Relaxed point defects in La2CuSn6 (Amm2)

Each is one defect in a periodic cell, named by the atoms that it adds and removes. Nearby atoms may have rearranged, and its site needn't be the most stable one. Unless it was free, the lattice is the bulk crystal's, which may come from another functional.

One Cu vacancy (Cu5La12Sn36), relaxed in r2SCAN:
53
Lattice="-9.1024 -4.4962 0 9.1024 -8.9925 0 22.7559 -11.2406 11.9065" pbc="T T T"
La 0.019 -9.01 0
La 4.562 -8.994 0.004
La -4.553 -4.486 0.001
La 0.021 -4.486 0.003
La 4.545 -4.513 0.004
La 0.004 -0.005 0.004
Cu 2.277 -11.237 1.329
Cu 2.204 -6.756 1.346
Cu 6.819 -6.696 1.349
Cu 2.351 -2.229 1.345
Cu 6.84 -11.284 1.352
Sn 6.83 -13.626 2.581
Sn 9.124 -11.259 2.648
Sn 13.781 -11.252 2.596
Sn 6.825 -8.992 2.65
Sn -0.118 -6.748 2.597
Sn 4.538 -6.744 2.649
Sn 6.831 -4.363 2.584
Sn 4.556 -11.252 2.655
Sn 2.303 -8.995 2.665
Sn 11.353 -8.987 2.668
Sn 9.104 -6.754 2.657
Sn 2.279 -4.495 2.654
Sn 11.358 -17.985 5.516
Sn 9.127 -15.741 5.466
Sn 13.648 -15.731 5.5
Sn 6.816 -13.459 5.47
Sn 11.377 -13.489 5.506
Sn 15.929 -13.519 5.472
Sn 4.561 -11.251 5.5
Sn 9.097 -11.233 5.497
Sn 13.629 -11.229 5.464
Sn 6.822 -9.001 5.517
Sn 11.382 -9 5.524
Sn 9.09 -6.739 5.503
La 13.632 -17.999 7.995
La 18.205 -17.981 8.004
La 9.106 -13.479 7.984
La 13.64 -13.463 7.984
La 18.204 -13.496 7.992
La 13.647 -8.999 7.997
Sn 15.922 -20.236 8.928
Sn 11.37 -15.736 8.926
Sn 15.904 -15.74 8.912
Sn 15.933 -11.239 8.919
Sn 20.472 -20.186 9.008
Sn 20.473 -15.789 9.011
Sn 20.501 -22.485 10.726
Sn 15.932 -17.981 10.723
Sn 25.062 -17.989 10.726
Sn 15.943 -13.49 10.716
Sn 20.49 -13.484 10.728
Sn 20.49 -17.988 10.956
